Relaxed structures: GaAs0.1875Sb0.8125/In0.3125Ga0.6875As on In0.375Al0.625As(001)

Each layer is strained to the substrate's lattice, and an alloy is one quasirandom cell.

A superlattice of the two layers (As29Ga39In9Sb19), relaxed in r2SCAN:
96
Lattice="8.235 0 0 0 8.235 0 0 0 35.8746" pbc="T T T"
Ga 0.021 4.132 0.784
Ga 4.099 4.105 0.84
Ga 0.11 8.223 0.809
Ga 4.006 0.009 0.896
Sb 6.206 0.019 2.321
As 2.026 0.011 2.356
Sb 2.035 4.119 2.392
Sb 6.201 4.082 2.384
Ga 2.051 6.286 3.811
Ga 1.974 1.966 3.875
Ga 6.18 6.199 3.886
Ga 6.287 2.014 3.987
As 0.047 2.005 5.424
Sb 4.095 2.016 5.418
Sb 0.025 6.201 5.422
Sb 4.089 6.22 5.42
Ga 0.021 4.011 6.85
Ga 4.109 4.116 6.937
Ga 0.077 0.076 6.963
Ga 4.02 0.004 7.054
As 2.029 0.014 8.473
Sb 6.188 0.016 8.489
Sb 2.039 4.104 8.482
Sb 6.204 4.102 8.486
Ga 2.038 6.278 9.947
Ga 2.049 1.956 9.961
Ga 6.178 2.042 10.081
Ga 6.194 6.195 10.064
Sb 0.034 2.008 11.606
Sb 4.076 2.014 11.581
Sb 0.038 6.234 11.613
Sb 4.079 6.22 11.593
Ga 0.022 4.118 13.097
Ga 4.092 4.098 13.106
Ga 4.026 0.023 13.249
Ga 0.08 0.007 13.28
As 2.066 0.042 14.736
Sb 2.05 4.095 14.69
Sb 6.183 4.086 14.664
Sb 6.158 0.017 14.765
Ga 2.086 6.263 16.121
Ga 2.004 1.996 16.264
Ga 6.133 6.136 16.254
Ga 6.257 2.083 16.352
As 0.036 2.044 17.733
Sb 0.039 6.189 17.684
Sb 4.104 2.126 17.845
Sb 4.058 6.111 17.809
In 0.032 0.057 19.432
In 0.055 4.057 19.406
Ga 4.055 4.131 19.509
In 4.093 8.221 19.549
As 6.106 4.194 20.866
As 2.121 4.098 21.036
As 6.213 8.16 21.01
As 2.03 0.021 21.121
In 6.166 2.096 22.431
Ga 6.185 6.145 22.366
Ga 2.052 6.163 22.43
Ga 2.072 2.074 22.482
As 4.145 6.171 23.772
As 8.209 6.154 23.793
As 0.08 2.073 23.916
As 4.038 2.062 23.929
Ga 4.122 4.161 25.213
Ga 8.232 4.15 25.23
Ga 4.125 8.191 25.212
Ga 8.229 8.197 25.225
As 2.064 4.222 26.548
As 6.158 0 26.63
As 6.172 4.122 26.607
As 2.075 8.131 26.569
In 2.081 2.076 28.026
Ga 6.156 2.079 28.019
Ga 2.075 6.16 28.005
Ga 6.161 6.163 28.005
As 0.01 6.172 29.325
As 8.133 2.06 29.448
As 4.108 6.09 29.408
As 4.219 2.16 29.532
Ga 4.13 4.168 30.958
In 8.227 4.162 30.975
In 0.008 8.189 30.963
In 4.116 8.201 30.95
As 2.161 4.126 32.457
As 6.076 4.243 32.457
As 6.173 8.113 32.511
As 2.069 -0.001 32.558
Ga 2.086 2.086 33.877
In 6.158 2.062 33.902
Ga 2.093 6.155 33.892
Ga 6.146 6.178 33.964
As 0.114 2.068 35.326
As 0.029 6.167 35.27
As 4.009 2.046 35.379
As 4.091 6.184 35.362
